Relaxed structures: P63/mmc Be(0001) on Fm-3m HfN(100)

16 cells of Be(0001) on 7 of HfN(100), with [11-20] along [001]; the film is strained by +0.8% and −0.2% in the plane and +0.1% along its normal. The learned potential PET-MAD placed the film on the substrate, for up to three pairs of terminations. DFT then relaxed up to 6 Å on each side of the interface, with the rest of the substrate held and the rest of the film rigid, and the same atoms of each slab alone.

The interface (Be96Hf42N42), relaxed in r2SCAN+rVV10:
180
Lattice="3.192 3.192 0 -12.7679 9.5759 0 0 0 38.4" pbc="T T F"
N -3.185 3.192 7.688
N 0.007 3.192 7.688
N -6.377 6.384 7.688
N -3.185 6.384 7.688
N -12.761 9.576 7.688
N -9.569 9.576 7.688
N -6.377 9.576 7.688
Hf -1.591 1.596 7.889
Hf -4.783 4.788 7.889
Hf -1.591 4.788 7.889
Hf -7.975 7.98 7.889
Hf -4.783 7.98 7.889
Hf -11.167 11.172 7.889
Hf -7.975 11.172 7.889
N -1.592 1.595 10.027
Hf -3.19 3.191 10.048
Hf 0.002 3.191 10.048
N -4.784 4.787 10.027
N -1.592 4.787 10.027
Hf -6.382 6.383 10.048
Hf -3.19 6.383 10.048
N -7.976 7.979 10.027
N -4.784 7.979 10.027
Hf -12.766 9.575 10.048
Hf -9.574 9.575 10.048
Hf -6.382 9.575 10.048
N -11.168 11.171 10.027
N -7.976 11.171 10.027
N 0 0 12.3
Hf -1.596 1.596 12.3
Hf 1.596 1.596 12.3
N -3.192 3.192 12.3
N 0 3.192 12.3
Hf -4.788 4.788 12.3
Hf -1.596 4.788 12.3
N -6.384 6.384 12.3
N -3.192 6.384 12.3
Hf -7.98 7.98 12.3
Hf -4.788 7.98 12.3
N -9.576 9.576 12.3
N -6.384 9.576 12.3
Hf -7.98 11.172 12.3
N -1.6 1.598 14.532
N 1.596 1.595 14.511
N -4.789 4.787 14.518
N -1.596 4.787 14.521
N -7.978 7.977 14.517
N -4.785 7.976 14.517
N -7.978 11.168 14.528
Hf -3.192 3.19 14.573
Hf -0.003 3.194 14.566
Hf 3.191 3.192 14.574
Hf -6.382 6.381 14.561
Hf -3.192 6.383 14.57
Hf -9.574 9.572 14.563
Hf -6.382 9.573 14.576
Hf -1.601 1.599 16.815
Hf -4.794 4.791 16.817
Hf -1.594 4.783 16.819
Hf -7.978 7.976 16.81
Hf -4.782 7.972 16.811
Hf -11.17 11.167 16.794
Hf -7.976 11.166 16.808
N -3.189 3.187 16.909
N -0.001 3.19 16.913
N -6.383 6.38 16.9
N -3.193 6.383 16.906
N -9.574 9.572 16.911
N -6.384 9.574 16.897
N -9.575 12.764 16.87
N -4.791 4.788 18.946
N -1.592 4.781 18.935
N -7.983 7.981 18.927
N -4.79 7.979 18.95
N -11.168 11.165 18.899
N -1.584 1.581 19.046
N -7.986 11.175 19.043
Hf -9.572 12.761 19.116
Hf -6.368 9.558 19.19
Hf -3.203 3.199 19.255
Hf -0.007 3.195 19.326
Hf -6.378 6.375 19.345
Hf -3.207 6.396 19.276
Hf -9.574 9.571 19.327
Be -1.482 1.477 20.866
Be -8.061 11.248 20.872
Be -1.944 3.53 21.744
Be -4.14 4.132 21.737
Be -0.346 5.13 21.743
Be -9.134 7.515 21.727
Be -5.344 8.527 21.701
Be -7.524 9.127 21.726
Be -11.917 10.295 21.656
Be -10.301 11.912 21.656
Be 0.217 2.97 21.832
Be -2.569 5.754 21.82
Be -4.746 6.33 21.774
Be -6.92 6.91 21.847
Be -3.146 7.929 21.773
Be -9.72 9.713 21.832
Be -10.653 10.649 23.547
Be -9.066 12.253 23.548
Be -0.069 1.655 23.588
Be -2.247 2.239 23.565
Be 1.531 3.256 23.592
Be -0.657 3.842 23.592
Be -2.861 4.437 23.594
Be -5.051 5.042 23.563
Be -7.269 5.662 23.6
Be -1.253 6.046 23.596
Be -3.473 6.656 23.607
Be -5.67 7.262 23.6
Be -7.879 7.872 23.562
Be -10.069 8.459 23.602
Be -6.289 9.474 23.576
Be -8.464 10.066 23.603
Be -1.332 1.326 25.352
Be 0.259 2.926 25.412
Be -1.935 3.524 25.39
Be -4.13 4.123 25.38
Be -0.338 5.12 25.389
Be -2.537 5.721 25.392
Be -4.74 6.324 25.387
Be -6.936 6.927 25.395
Be -9.132 7.532 25.39
Be -3.14 7.923 25.386
Be -5.345 8.527 25.377
Be -7.541 9.122 25.39
Be -9.728 9.72 25.413
Be -11.912 10.319 25.393
Be -8.137 11.322 25.354
Be -10.324 11.903 25.393
Be -0.078 1.67 27.192
Be -2.272 2.269 27.192
Be 1.518 3.266 27.192
Be -0.676 3.865 27.192
Be -2.871 4.463 27.192
Be -5.065 5.062 27.192
Be -7.26 5.66 27.192
Be -1.275 6.059 27.192
Be -3.469 6.658 27.192
Be -5.664 7.256 27.192
Be -7.858 7.855 27.192
Be -10.053 8.453 27.192
Be -6.262 9.451 27.192
Be -8.457 10.049 27.192
Be -10.651 10.648 27.192
Be -9.055 12.244 27.192
Be -1.349 1.345 28.977
Be 0.247 2.941 28.977
Be -1.948 3.539 28.977
Be -4.143 4.138 28.977
Be -0.352 5.135 28.977
Be -2.546 5.734 28.977
Be -4.741 6.332 28.977
Be -6.935 6.931 28.977
Be -9.13 7.529 28.977
Be -3.145 7.928 28.977
Be -5.339 8.527 28.977
Be -7.534 9.125 28.977
Be -9.728 9.724 28.977
Be -11.923 10.322 28.977
Be -8.132 11.32 28.977
Be -10.327 11.918 28.977
Be -0.081 1.672 30.807
Be -2.275 2.271 30.807
Be 1.515 3.268 30.807
Be -0.679 3.867 30.807
Be -2.874 4.465 30.807
Be -5.068 5.064 30.807
Be -7.263 5.662 30.807
Be -1.278 6.061 30.807
Be -3.472 6.66 30.807
Be -5.667 7.258 30.807
Be -7.861 7.857 30.807
Be -10.056 8.455 30.807
Be -6.265 9.453 30.807
Be -8.46 10.051 30.807
Be -10.654 10.65 30.807
Be -9.058 12.246 30.807

The strained slab of P63/mmc Be(0001) alone (Be96), relaxed in r2SCAN+rVV10:
96
Lattice="3.192 3.192 0 -12.7679 9.5759 0 0 0 22.4" pbc="T T F"
Be -1.344 1.334 6.635
Be 0.252 2.93 6.635
Be -1.942 3.528 6.635
Be -4.137 4.127 6.635
Be -0.346 5.124 6.635
Be -2.541 5.723 6.635
Be -4.735 6.321 6.635
Be -6.93 6.92 6.635
Be -9.124 7.518 6.635
Be -3.139 7.917 6.635
Be -5.334 8.516 6.635
Be -7.528 9.114 6.635
Be -9.723 9.713 6.635
Be -11.917 10.311 6.635
Be -8.127 11.309 6.635
Be -10.321 11.907 6.635
Be -0.065 1.657 8.479
Be -2.26 2.255 8.479
Be 1.531 3.252 8.479
Be -0.664 3.851 8.479
Be -2.858 4.449 8.479
Be -5.053 5.048 8.479
Be -7.247 5.646 8.479
Be -1.262 6.045 8.479
Be -3.457 6.644 8.479
Be -5.651 7.242 8.479
Be -7.846 7.841 8.479
Be -10.04 8.439 8.479
Be -6.25 9.437 8.479
Be -8.444 10.035 8.479
Be -10.639 10.634 8.479
Be -9.043 12.23 8.479
Be -1.342 1.331 10.285
Be 0.254 2.928 10.284
Be -1.941 3.526 10.284
Be -4.135 4.125 10.284
Be -0.345 5.122 10.284
Be -2.539 5.72 10.284
Be -4.734 6.319 10.285
Be -6.928 6.917 10.285
Be -9.123 7.516 10.284
Be -3.138 7.915 10.285
Be -5.332 8.513 10.285
Be -7.526 9.112 10.285
Be -9.721 9.71 10.284
Be -11.915 10.309 10.284
Be -8.125 11.306 10.285
Be -10.319 11.905 10.285
Be -0.073 1.656 12.089
Be -2.267 2.255 12.089
Be 1.523 3.252 12.089
Be -0.671 3.851 12.089
Be -2.866 4.449 12.089
Be -5.06 5.048 12.089
Be -7.255 5.646 12.089
Be -1.27 6.045 12.089
Be -3.464 6.644 12.089
Be -5.659 7.242 12.089
Be -7.853 7.841 12.089
Be -10.048 8.439 12.089
Be -6.257 9.437 12.089
Be -8.452 10.035 12.089
Be -10.646 10.633 12.089
Be -9.05 12.229 12.089
Be -1.344 1.33 13.874
Be 0.252 2.926 13.874
Be -1.943 3.525 13.874
Be -4.137 4.123 13.874
Be -0.347 5.121 13.874
Be -2.541 5.719 13.874
Be -4.736 6.318 13.874
Be -6.93 6.916 13.874
Be -9.125 7.515 13.874
Be -3.14 7.914 13.874
Be -5.334 8.512 13.874
Be -7.529 9.111 13.874
Be -9.723 9.709 13.874
Be -11.918 10.308 13.874
Be -8.127 11.305 13.874
Be -10.322 11.904 13.874
Be -0.076 1.658 15.703
Be -2.27 2.256 15.703
Be 1.52 3.254 15.703
Be -0.674 3.853 15.703
Be -2.869 4.451 15.703
Be -5.063 5.05 15.703
Be -7.258 5.648 15.703
Be -1.273 6.047 15.703
Be -3.467 6.646 15.703
Be -5.662 7.244 15.703
Be -7.856 7.842 15.703
Be -10.051 8.441 15.703
Be -6.26 9.438 15.703
Be -8.455 10.037 15.703
Be -10.649 10.635 15.703
Be -9.053 12.231 15.703
